Relaxed structures from a DFT study of P substituting for Al at the Σ5 (310)[001] symmetric tilt grain boundary in CsCl-type IrAl

They can include metastable forms and reference structures, such as a clean host or a free molecule. Learned potentials proposed many of the starting structures, and made any amorphous part.

A periodic cell (Al77Ir78P), relaxed in r2SCAN with the first 24 atoms held:
156
Lattice="8.9808 0 0 0 9.4666 0 0 0 25.6128" pbc="T T T"
Al 1.497 4.186 0
Al 4.49 4.186 0
Al 7.484 4.186 0
Ir 0 9.082 0
Ir 2.994 9.082 0
Ir 5.987 9.082 0
Al 1.497 1.358 1.299
Al 4.49 1.358 1.299
Al 7.484 1.358 1.299
Ir 0 6.044 1.29
Ir 2.994 6.044 1.29
Ir 5.987 6.044 1.29
Al 1.497 7.976 1.957
Al 4.49 7.976 1.957
Al 7.484 7.976 1.957
Al 1.497 7.976 23.656
Al 4.49 7.976 23.656
Al 7.484 7.976 23.656
Al 1.497 1.358 24.313
Al 4.49 1.358 24.313
Al 7.484 1.358 24.313
Ir 0 6.044 24.323
Ir 2.994 6.044 24.323
Ir 5.987 6.044 24.323
Ir 0 3.269 2.084
Ir 2.995 3.269 2.084
Ir 5.988 3.268 2.085
Ir 0 0.407 3.071
Ir 2.994 0.407 3.071
Ir 5.987 0.408 3.074
Al 1.497 5.191 3.083
Al 4.491 5.19 3.084
Al 7.484 5.191 3.084
Al 1.497 2.383 3.989
Al 4.49 2.383 3.992
Al 7.486 2.383 3.992
Ir 0 7.115 4.034
Ir 2.994 7.115 4.034
Ir 5.988 7.116 4.037
Ir 0.001 4.273 4.982
Ir 2.993 4.273 4.982
Ir 5.988 4.271 4.986
Al 1.497 8.989 4.977
Al 4.491 8.989 4.978
Al 7.484 8.989 4.978
Ir 0.005 1.441 5.883
Ir 2.989 1.441 5.884
Ir 5.987 1.444 5.889
Al 1.497 6.201 5.897
Al 4.489 6.202 5.898
Al 7.487 6.202 5.897
Al 1.498 3.344 6.883
Al 4.481 3.342 6.885
Al 7.495 3.342 6.885
Ir 0.005 8.106 6.878
Ir 2.99 8.106 6.878
Ir 5.988 8.102 6.891
Al 4.487 0.557 7.809
Al 7.49 0.557 7.809
Ir 2.996 5.289 7.778
Ir 5.988 5.282 7.778
Ir 8.98 5.288 7.778
Al 1.498 0.581 7.855
Ir 3.013 2.442 8.73
Ir 5.988 2.42 8.736
Ir 8.964 2.442 8.729
Al 1.498 7.169 8.795
Al 4.481 7.177 8.801
Al 7.496 7.177 8.8
Al 1.498 4.341 9.637
Al 4.517 4.36 9.658
Al 7.461 4.36 9.658
Ir 3.012 9.118 9.692
Ir 5.988 9.124 9.718
Ir 8.965 9.119 9.691
Ir 0.005 6.261 10.691
Ir 2.991 6.261 10.692
Ir 5.988 6.257 10.697
Al 4.46 1.513 10.806
Al 7.517 1.513 10.806
Ir 0.013 3.492 11.435
Ir 2.985 3.491 11.434
Al 1.498 8.204 11.446
Ir 5.989 3.448 11.472
Al 4.477 8.144 11.483
Al 7.502 8.144 11.483
P 1.499 2.159 12.559
Al 4.462 5.189 12.78
Al 7.516 5.19 12.78
Al 1.499 5.352 12.764
Ir 3.014 0.325 12.896
Ir 5.991 0.337 12.854
Ir 8.969 0.324 12.896
Ir 0.03 3.275 14.126
Ir 2.966 3.273 14.126
Ir 5.989 3.356 14.105
Al 1.498 8.025 14.106
Al 4.511 8.018 14.109
Al 7.466 8.018 14.109
Al 4.531 1.417 14.824
Al 7.447 1.417 14.824
Ir 2.997 6.119 14.887
Ir 5.987 6.136 14.905
Ir 8.978 6.119 14.887
Al 1.498 1.374 15.014
Al 1.498 4.243 15.911
Al 4.505 4.234 15.91
Al 7.472 4.234 15.909
Ir 3.004 8.991 15.914
Ir 5.989 8.999 15.914
Ir 8.973 8.991 15.915
Al 1.498 7.036 16.809
Al 4.494 7.033 16.815
Al 7.482 7.033 16.815
Ir 3.006 2.325 16.892
Ir 5.988 2.321 16.886
Ir 8.971 2.325 16.892
Al 1.498 0.446 17.822
Al 4.495 0.45 17.815
Al 7.481 0.45 17.815
Ir -0.001 5.17 17.812
Ir 2.996 5.17 17.812
Ir 5.988 5.169 17.82
Al 1.498 3.268 18.749
Ir 0 8.007 18.721
Ir 2.994 8.007 18.72
Ir 5.988 8.007 18.724
Al 4.497 3.27 18.757
Al 7.479 3.269 18.757
Ir 0 1.372 19.721
Ir 2.994 1.372 19.722
Ir 5.987 1.37 19.727
Al 1.497 6.121 19.707
Al 4.49 6.121 19.711
Al 7.485 6.121 19.711
Ir 0.001 4.215 20.631
Ir 2.993 4.215 20.631
Ir 5.987 4.215 20.637
Al 1.497 8.923 20.637
Al 4.49 8.923 20.638
Al 7.485 8.923 20.638
Al 1.497 2.338 21.625
Al 4.491 2.338 21.627
Al 7.484 2.338 21.627
Ir 0.001 7.066 21.568
Ir 2.993 7.066 21.568
Ir 5.987 7.066 21.569
Ir 0 0.377 22.535
Ir 2.993 0.377 22.535
Ir 5.987 0.376 22.537
Al 1.497 5.165 22.539
Al 4.49 5.165 22.54
Al 7.485 5.165 22.54
Ir 0.002 3.252 23.523
Ir 2.994 3.252 23.522
Ir 5.988 3.252 23.525

A periodic cell (Al77Ir78P), relaxed in r2SCAN with the first 24 atoms held:
156
Lattice="8.9808 0 0 0 9.4666 0 0 0 25.6128" pbc="T T T"
Al 1.497 4.186 0
Al 4.49 4.186 0
Al 7.484 4.186 0
Ir 0 9.082 0
Ir 2.994 9.082 0
Ir 5.987 9.082 0
Al 1.497 1.358 1.299
Al 4.49 1.358 1.299
Al 7.484 1.358 1.299
Ir 0 6.044 1.29
Ir 2.994 6.044 1.29
Ir 5.987 6.044 1.29
Al 1.497 7.976 1.957
Al 4.49 7.976 1.957
Al 7.484 7.976 1.957
Al 1.497 7.976 23.656
Al 4.49 7.976 23.656
Al 7.484 7.976 23.656
Al 1.497 1.358 24.313
Al 4.49 1.358 24.313
Al 7.484 1.358 24.313
Ir 0 6.044 24.323
Ir 2.994 6.044 24.323
Ir 5.987 6.044 24.323
Ir 0.001 3.255 2.096
Ir 2.995 3.255 2.096
Ir 5.988 3.254 2.096
Ir 0 0.383 3.083
Ir 2.994 0.383 3.083
Ir 5.988 0.383 3.082
Al 1.497 5.165 3.083
Al 4.491 5.165 3.084
Al 7.484 5.165 3.083
Al 1.498 2.341 4.001
Al 4.492 2.341 4.002
Al 7.484 2.341 4.002
Ir 0 7.069 4.045
Ir 2.994 7.069 4.046
Ir 5.988 7.071 4.047
Ir 0 4.216 4.999
Ir 2.995 4.216 4.998
Ir 5.988 4.217 4.998
Al 1.497 8.933 4.98
Al 4.493 8.933 4.982
Al 7.483 8.933 4.981
Ir 0.002 1.376 5.91
Ir 2.993 1.376 5.91
Ir 5.988 1.378 5.91
Al 1.497 6.123 5.909
Al 4.494 6.129 5.914
Al 7.482 6.129 5.914
Al 1.498 3.265 6.898
Al 4.493 3.266 6.897
Al 7.483 3.266 6.897
Ir -0.001 8.017 6.889
Ir 2.997 8.018 6.89
Ir 5.989 8.024 6.897
Al 1.498 0.457 7.835
Al 4.476 0.461 7.833
Al 7.5 0.461 7.833
Ir 2.998 5.175 7.816
Ir 5.988 5.187 7.817
Ir 8.978 5.175 7.816
Al 1.498 7.047 8.748
Ir 0.003 2.318 8.774
Ir 2.993 2.318 8.774
Ir 5.988 2.332 8.766
Al 4.49 7.076 8.807
Al 7.486 7.076 8.808
Al 1.498 4.243 9.727
Al 4.499 4.248 9.723
Al 7.478 4.248 9.724
Ir 5.988 9.04 9.711
Ir 0.056 8.981 9.796
Ir 2.94 8.981 9.797
Ir 0.021 6.199 10.721
Ir 2.974 6.198 10.72
Ir 5.987 6.18 10.713
Al 1.498 1.454 10.908
Al 4.482 1.456 10.855
Al 7.495 1.456 10.855
Ir 3.005 3.403 11.515
Ir 5.988 3.403 11.53
Ir 8.97 3.403 11.515
P 1.499 7.899 11.465
Al 4.538 8.132 11.54
Al 7.441 8.133 11.54
Al 1.498 5.213 12.848
Al 4.474 5.303 12.811
Al 7.504 5.303 12.812
Ir 5.989 0.461 12.85
Ir 3.042 0.765 12.974
Ir 8.936 0.767 12.975
Al 1.497 8.257 13.836
Ir 3.007 3.479 14.123
Ir 5.988 3.491 14.102
Ir 8.969 3.479 14.123
Al 4.476 8.215 14.107
Al 7.502 8.215 14.107
Al 4.52 1.564 14.849
Al 7.457 1.564 14.85
Ir 0.014 6.301 14.841
Ir 2.981 6.301 14.841
Al 1.498 1.571 14.864
Ir 5.988 6.276 14.897
Al 1.498 4.378 15.881
Al 4.487 4.379 15.889
Al 7.489 4.38 15.889
Ir 0.022 9.112 15.883
Ir 2.974 9.112 15.883
Ir 5.988 9.116 15.904
Al 1.497 7.165 16.764
Al 4.478 7.157 16.787
Al 7.498 7.156 16.787
Ir 0 2.442 16.875
Ir 2.995 2.442 16.874
Ir 5.988 2.438 16.873
Al 1.498 0.555 17.791
Al 4.48 0.55 17.785
Al 7.497 0.55 17.785
Ir 0.004 5.278 17.798
Ir 2.991 5.279 17.797
Ir 5.988 5.274 17.805
Al 1.497 3.357 18.733
Al 4.491 3.358 18.734
Al 7.485 3.358 18.734
Ir 0.004 8.097 18.707
Ir 2.991 8.097 18.707
Ir 5.988 8.098 18.705
Ir 0.001 1.445 19.713
Ir 2.994 1.445 19.713
Ir 5.988 1.444 19.708
Al 1.497 6.197 19.695
Al 4.491 6.198 19.694
Al 7.484 6.198 19.694
Ir 0 4.274 20.622
Ir 2.994 4.274 20.622
Ir 5.987 4.274 20.623
Al 1.497 8.985 20.624
Al 4.491 8.985 20.621
Al 7.484 8.985 20.621
Al 1.497 2.381 21.619
Al 4.492 2.381 21.618
Al 7.483 2.381 21.618
Ir 0 7.113 21.564
Ir 2.994 7.113 21.564
Ir 5.987 7.113 21.564
Ir -0.001 0.407 22.529
Ir 2.994 0.407 22.529
Ir 5.987 0.407 22.528
Al 1.497 5.194 22.526
Al 4.491 5.194 22.526
Al 7.484 5.194 22.527
Ir 0.001 3.268 23.524
Ir 2.993 3.268 23.524
Ir 5.987 3.268 23.524

A periodic cell (Al77Ir78P), relaxed in r2SCAN with the first 24 atoms held:
156
Lattice="8.9808 0 0 0 9.4666 0 0 0 25.6128" pbc="T T T"
Al 1.497 4.186 0
Al 4.49 4.186 0
Al 7.484 4.186 0
Ir 0 9.082 0
Ir 2.994 9.082 0
Ir 5.987 9.082 0
Al 1.497 1.358 1.299
Al 4.49 1.358 1.299
Al 7.484 1.358 1.299
Ir 0 6.044 1.29
Ir 2.994 6.044 1.29
Ir 5.987 6.044 1.29
Al 1.497 7.976 1.957
Al 4.49 7.976 1.957
Al 7.484 7.976 1.957
Al 1.497 7.976 23.656
Al 4.49 7.976 23.656
Al 7.484 7.976 23.656
Al 1.497 1.358 24.313
Al 4.49 1.358 24.313
Al 7.484 1.358 24.313
Ir 0 6.044 24.323
Ir 2.994 6.044 24.323
Ir 5.987 6.044 24.323
Ir 0.002 3.262 2.097
Ir 2.996 3.263 2.097
Ir 5.989 3.263 2.094
Ir 0 0.399 3.089
Ir 2.994 0.399 3.089
Ir 5.987 0.398 3.085
Al 1.497 5.183 3.085
Al 4.492 5.183 3.085
Al 7.483 5.183 3.085
Al 1.498 2.365 3.996
Al 4.494 2.367 3.999
Al 7.482 2.367 3.999
Ir 0 7.095 4.054
Ir 2.994 7.095 4.054
Ir 5.987 7.094 4.053
Ir 2.998 4.259 5.006
Ir 5.988 4.254 5.002
Ir 8.977 4.259 5.006
Al 1.497 8.965 4.984
Al 4.495 8.964 4.983
Al 7.48 8.964 4.983
Ir 2.998 1.416 5.913
Ir 5.987 1.419 5.913
Ir 8.977 1.416 5.913
Al 1.497 6.17 5.923
Al 4.482 6.17 5.924
Al 7.492 6.17 5.924
Al 1.497 3.299 6.837
Al 4.491 3.32 6.894
Al 7.484 3.321 6.894
Ir 2.996 8.066 6.906
Ir 5.987 8.069 6.907
Ir 8.979 8.066 6.906
Al 1.497 0.532 7.828
Al 4.489 0.529 7.834
Al 7.486 0.529 7.834
Ir 5.987 5.247 7.804
Ir 0.044 5.211 7.873
Ir 2.949 5.211 7.873
Ir 0.029 2.435 8.76
Ir 2.967 2.434 8.76
Ir 5.988 2.394 8.76
Al 4.495 7.141 8.814
Al 7.479 7.141 8.814
Al 1.496 7.201 8.8
P 1.497 4.282 9.72
Al 4.551 4.33 9.714
Al 7.423 4.33 9.714
Ir 0 9.127 9.736
Ir 2.994 9.127 9.736
Ir 5.987 9.107 9.739
Ir 0.021 6.244 10.668
Ir 2.967 6.244 10.667
Ir 5.985 6.245 10.734
Al 4.474 1.512 10.909
Al 7.502 1.512 10.908
Al 1.498 1.442 10.969
Ir 0.056 3.506 11.409
Ir 2.938 3.506 11.408
Ir 5.987 3.436 11.508
Al 1.497 8.115 11.52
Al 4.48 8.128 11.515
Al 7.495 8.128 11.515
Ir 5.99 0.379 12.844
Al 4.483 5.247 12.811
Al 7.496 5.247 12.811
Ir 0 0.338 12.867
Ir 3 0.338 12.867
Al 1.499 5.281 12.867
Ir 2.998 3.387 14.067
Ir 5.989 3.405 14.105
Ir 8.98 3.387 14.067
Al 1.499 8.08 14.122
Al 4.501 8.082 14.118
Al 7.478 8.082 14.118
Al 1.498 1.474 14.773
Al 4.494 1.476 14.776
Al 7.483 1.476 14.776
Ir 2.999 6.188 14.897
Ir 5.989 6.187 14.905
Ir 8.979 6.187 14.897
Al 1.498 4.266 15.867
Al 4.483 4.269 15.883
Al 7.494 4.269 15.883
Ir 0 9.056 15.899
Ir 2.997 9.056 15.899
Ir 5.989 9.057 15.9
Ir 0.002 2.364 16.85
Ir 2.994 2.364 16.85
Al 1.498 7.09 16.806
Al 4.493 7.09 16.809
Al 7.484 7.09 16.809
Ir 5.989 2.364 16.861
Al 1.498 0.496 17.793
Al 4.492 0.498 17.796
Al 7.485 0.498 17.796
Ir 0.003 5.209 17.795
Ir 2.993 5.209 17.795
Ir 5.989 5.208 17.798
Al 1.498 3.3 18.721
Al 4.491 3.299 18.723
Al 7.486 3.299 18.723
Ir 0.001 8.046 18.712
Ir 2.994 8.046 18.712
Ir 5.988 8.046 18.712
Ir 0.002 1.403 19.707
Ir 2.994 1.403 19.707
Ir 5.988 1.401 19.712
Al 1.498 6.149 19.695
Al 4.491 6.148 19.694
Al 7.485 6.148 19.694
Ir 0.001 4.236 20.618
Ir 2.993 4.236 20.618
Ir 5.987 4.236 20.62
Al 1.497 8.95 20.628
Al 4.491 8.95 20.628
Al 7.485 8.95 20.628
Al 1.497 2.356 21.616
Al 4.491 2.356 21.616
Al 7.485 2.356 21.617
Ir 0 7.084 21.562
Ir 2.994 7.084 21.562
Ir 5.987 7.084 21.561
Ir 0 0.39 22.528
Ir 2.994 0.39 22.528
Ir 5.987 0.39 22.53
Al 1.497 5.176 22.528
Al 4.491 5.176 22.528
Al 7.484 5.176 22.528
Ir 0.001 3.259 23.521
Ir 2.994 3.259 23.52
Ir 5.988 3.259 23.521

A periodic cell (Al77Ir78P), relaxed in r2SCAN with the first 24 atoms held:
156
Lattice="8.9808 0 0 0 9.4666 0 0 0 25.6128" pbc="T T T"
Al 1.497 4.186 0
Al 4.49 4.186 0
Al 7.484 4.186 0
Ir 0 9.082 0
Ir 2.994 9.082 0
Ir 5.987 9.082 0
Al 1.497 1.358 1.299
Al 4.49 1.358 1.299
Al 7.484 1.358 1.299
Ir 0 6.044 1.29
Ir 2.994 6.044 1.29
Ir 5.987 6.044 1.29
Al 1.497 7.976 1.957
Al 4.49 7.976 1.957
Al 7.484 7.976 1.957
Al 1.497 7.976 23.656
Al 4.49 7.976 23.656
Al 7.484 7.976 23.656
Al 1.497 1.358 24.313
Al 4.49 1.358 24.313
Al 7.484 1.358 24.313
Ir 0 6.044 24.323
Ir 2.994 6.044 24.323
Ir 5.987 6.044 24.323
Ir 0.001 3.26 2.088
Ir 2.995 3.261 2.089
Ir 5.988 3.26 2.089
Ir 0 0.393 3.08
Ir 2.994 0.393 3.081
Ir 5.987 0.392 3.079
Al 1.497 5.177 3.081
Al 4.491 5.177 3.081
Al 7.484 5.177 3.081
Al 1.498 2.359 3.993
Al 4.491 2.359 3.993
Al 7.485 2.359 3.993
Ir 0 7.091 4.045
Ir 2.994 7.091 4.045
Ir 5.987 7.091 4.045
Ir -0.001 4.24 4.981
Ir 2.995 4.24 4.982
Ir 5.988 4.24 4.986
Al 1.497 8.956 4.982
Al 4.491 8.956 4.982
Al 7.484 8.956 4.982
Ir 0.001 1.407 5.9
Ir 2.994 1.407 5.901
Ir 5.988 1.405 5.897
Al 1.497 6.158 5.905
Al 4.492 6.16 5.905
Al 7.483 6.159 5.905
Al 1.498 3.302 6.879
Al 4.493 3.301 6.881
Al 7.483 3.301 6.881
Ir 0.001 8.057 6.899
Ir 2.995 8.057 6.899
Ir 5.988 8.055 6.901
Al 1.498 0.509 7.822
Al 4.492 0.505 7.821
Al 7.485 0.505 7.821
Ir 2.996 5.217 7.781
Ir 5.988 5.222 7.797
Ir 8.98 5.217 7.781
Ir 5.988 2.368 8.748
Ir 2.999 2.377 8.752
Ir 8.978 2.377 8.752
Al 1.498 7.109 8.793
Al 4.489 7.102 8.805
Al 7.487 7.102 8.805
Al 1.498 4.309 9.659
Al 4.505 4.292 9.697
Al 7.472 4.293 9.696
Ir 0 9.079 9.723
Ir 2.995 9.078 9.723
Ir 5.988 9.064 9.726
Ir 3.013 6.218 10.652
Ir 5.987 6.192 10.71
Ir 8.961 6.219 10.651
Al 1.499 1.458 10.858
Al 4.491 1.463 10.871
Al 7.487 1.464 10.871
Ir 0.012 3.433 11.462
Ir 2.986 3.432 11.462
Ir 5.989 3.403 11.495
Al 1.498 8.066 11.496
Al 4.489 8.078 11.506
Al 7.488 8.078 11.506
Ir 0.01 0.311 12.804
Ir 2.99 0.313 12.804
Ir 5.991 0.35 12.805
P 1.501 4.766 12.801
Al 4.521 5.249 12.808
Al 7.459 5.25 12.808
Ir 5.989 3.41 14.12
Al 1.498 8.071 14.119
Al 4.489 8.084 14.11
Al 7.488 8.083 14.11
Ir 0.011 3.443 14.152
Ir 2.985 3.443 14.152
Al 1.498 1.464 14.75
Al 4.49 1.47 14.738
Al 7.489 1.47 14.738
Ir 5.988 6.199 14.906
Ir 3.015 6.227 14.966
Ir 8.961 6.227 14.966
Al 4.505 4.3 15.919
Al 7.472 4.3 15.919
Ir 0.001 9.087 15.89
Ir 2.996 9.087 15.89
Ir 5.989 9.073 15.888
Al 1.498 4.317 15.956
Al 1.498 7.115 16.822
Al 4.489 7.108 16.809
Al 7.487 7.108 16.809
Ir 2.998 2.383 16.861
Ir 5.988 2.375 16.866
Ir 8.978 2.384 16.861
Al 1.498 0.515 17.791
Al 4.492 0.511 17.792
Al 7.485 0.511 17.792
Ir -0.001 5.222 17.834
Ir 2.997 5.222 17.834
Ir 5.988 5.228 17.818
Al 1.497 3.306 18.734
Al 4.492 3.306 18.732
Al 7.483 3.306 18.732
Ir 0 8.062 18.715
Ir 2.995 8.062 18.715
Ir 5.988 8.06 18.712
Ir 0.001 1.41 19.713
Ir 2.994 1.41 19.713
Ir 5.988 1.408 19.716
Al 1.497 6.161 19.709
Al 4.492 6.162 19.709
Al 7.483 6.162 19.709
Ir 2.994 4.242 20.632
Ir 5.987 4.243 20.627
Ir 8.98 4.242 20.632
Al 1.497 8.959 20.63
Al 4.491 8.959 20.63
Al 7.484 8.959 20.63
Al 1.497 2.361 21.62
Al 4.491 2.361 21.62
Al 7.484 2.361 21.62
Ir 0 7.092 21.569
Ir 2.994 7.092 21.568
Ir 5.987 7.092 21.568
Ir 0 0.394 22.532
Ir 2.994 0.393 22.532
Ir 5.987 0.392 22.534
Al 1.497 5.178 22.532
Al 4.491 5.178 22.531
Al 7.484 5.178 22.532
Ir 0 3.26 23.524
Ir 2.994 3.26 23.524
Ir 5.987 3.26 23.524

A slab (Al77Ir78P), relaxed in r2SCAN with the first 24 atoms held:
156
Lattice="8.9808 0 0 0 9.4666 0 0 0 38.58" pbc="T T F"
Al 1.499 7.913 16.852
Al 4.492 7.913 16.852
Al 7.486 7.913 16.852
Al 1.499 1.309 17.515
Al 4.492 1.309 17.515
Al 7.486 1.309 17.515
Ir 0.002 5.98 17.542
Ir 2.995 5.98 17.542
Ir 5.989 5.98 17.542
Al 1.499 4.112 18.808
Al 4.492 4.112 18.808
Al 7.486 4.112 18.808
Ir 0.002 9.014 18.815
Ir 2.995 9.014 18.815
Ir 5.989 9.014 18.815
Al 1.499 1.297 20.113
Al 4.492 1.297 20.113
Al 7.486 1.297 20.113
Ir 0.002 5.979 20.097
Ir 2.995 5.979 20.097
Ir 5.989 5.979 20.097
Al 1.499 7.908 20.777
Al 4.492 7.908 20.777
Al 7.486 7.908 20.777
Al 1.501 5.066 6.489
Al 4.494 5.066 6.489
Al 7.488 5.066 6.489
Ir 0.005 3.242 7.343
Ir 2.999 3.242 7.343
Ir 5.992 3.242 7.343
Al 1.5 1.298 8.036
Al 4.494 1.298 8.036
Al 7.487 1.298 8.036
Ir 0.003 6.148 8.19
Ir 2.997 6.148 8.19
Ir 5.99 6.149 8.19
Al 1.5 4.262 9.108
Al 4.494 4.262 9.108
Al 7.487 4.262 9.108
Ir 0.001 8.996 9.113
Ir 2.995 8.996 9.113
Ir 5.989 8.996 9.113
Al 1.5 7.114 9.976
Al 4.493 7.114 9.976
Al 7.487 7.114 9.976
Ir 0.003 2.337 10.097
Ir 2.997 2.337 10.097
Ir 5.991 2.337 10.097
Al 1.499 0.415 10.93
Al 4.493 0.415 10.93
Al 7.487 0.415 10.93
Ir 0.003 5.188 11.027
Ir 2.997 5.188 11.027
Ir 5.99 5.188 11.027
Al 1.5 3.264 11.928
Al 4.493 3.264 11.928
Al 7.487 3.264 11.928
Ir 0.002 7.991 11.964
Ir 2.996 7.991 11.964
Ir 5.99 7.991 11.964
Ir 0.002 1.347 12.906
Ir 2.996 1.347 12.906
Ir 5.989 1.347 12.906
Al 1.499 6.109 12.903
Al 4.493 6.109 12.903
Al 7.486 6.109 12.903
Ir 0.002 4.192 13.833
Ir 2.996 4.192 13.833
Ir 5.99 4.192 13.833
Al 1.499 8.907 13.83
Al 4.493 8.907 13.83
Al 7.486 8.907 13.83
Al 1.499 2.3 14.8
Al 4.493 2.3 14.8
Al 7.486 2.3 14.8
Ir 0.002 7.036 14.795
Ir 2.996 7.036 14.795
Ir 5.989 7.036 14.795
Ir 0.002 0.339 15.743
Ir 2.996 0.339 15.743
Ir 5.989 0.339 15.743
Al 1.499 5.124 15.733
Al 4.492 5.124 15.733
Al 7.486 5.124 15.733
Ir 0.002 3.208 16.715
Ir 2.996 3.208 16.715
Ir 5.99 3.208 16.715
Ir 0.002 3.202 20.904
Ir 2.995 3.202 20.904
Ir 5.989 3.202 20.904
Ir 0.002 0.33 21.891
Ir 2.996 0.33 21.892
Ir 5.989 0.331 21.892
Al 1.499 5.12 21.895
Al 4.492 5.12 21.895
Al 7.486 5.12 21.895
Al 1.499 2.294 22.811
Al 4.492 2.295 22.811
Al 7.486 2.295 22.81
Ir 0.002 7.029 22.855
Ir 2.996 7.029 22.856
Ir 5.989 7.03 22.854
Ir 0.002 4.183 23.788
Ir 2.996 4.183 23.788
Ir 5.989 4.183 23.788
Al 1.499 8.89 23.809
Al 4.492 8.89 23.809
Al 7.486 8.89 23.809
Ir 0.002 1.346 24.713
Ir 2.996 1.346 24.714
Ir 5.989 1.345 24.713
Al 1.499 6.099 24.733
Al 4.494 6.098 24.735
Al 7.485 6.098 24.734
Al 1.499 3.262 25.677
Al 4.496 3.263 25.678
Al 7.483 3.263 25.678
Ir 0.002 7.982 25.71
Ir 2.996 7.982 25.711
Ir 5.989 7.982 25.706
Ir 0.003 5.149 26.603
Ir 2.996 5.149 26.603
Ir 5.99 5.149 26.609
Al 1.499 0.419 26.651
Al 4.493 0.42 26.655
Al 7.487 0.42 26.654
Ir 0 2.348 27.538
Ir 2.999 2.348 27.539
Ir 5.99 2.343 27.541
Al 1.499 7.035 27.664
Al 4.496 7.035 27.666
Al 7.484 7.035 27.666
Ir 0.001 8.962 28.508
Ir 2.999 8.962 28.509
Ir 5.991 8.968 28.497
Al 1.5 4.29 28.588
Al 4.484 4.295 28.593
Al 7.495 4.295 28.593
Al 1.5 1.414 29.415
Al 4.492 1.418 29.465
Al 7.49 1.418 29.465
Ir 0.006 6.155 29.481
Ir 2.993 6.155 29.48
Ir 5.99 6.171 29.486
Ir 0.036 3.292 30.41
Ir 2.963 3.292 30.41
Ir 5.99 3.322 30.359
Al 1.5 7.914 30.57
Al 4.47 7.912 30.575
Al 7.511 7.911 30.576
Ir 5.992 0.383 31.234
Ir 0.047 0.466 31.246
Ir 2.955 0.467 31.245
P 1.5 2.207 31.99
Al 4.557 2.234 32.066
Al 7.424 2.234 32.067
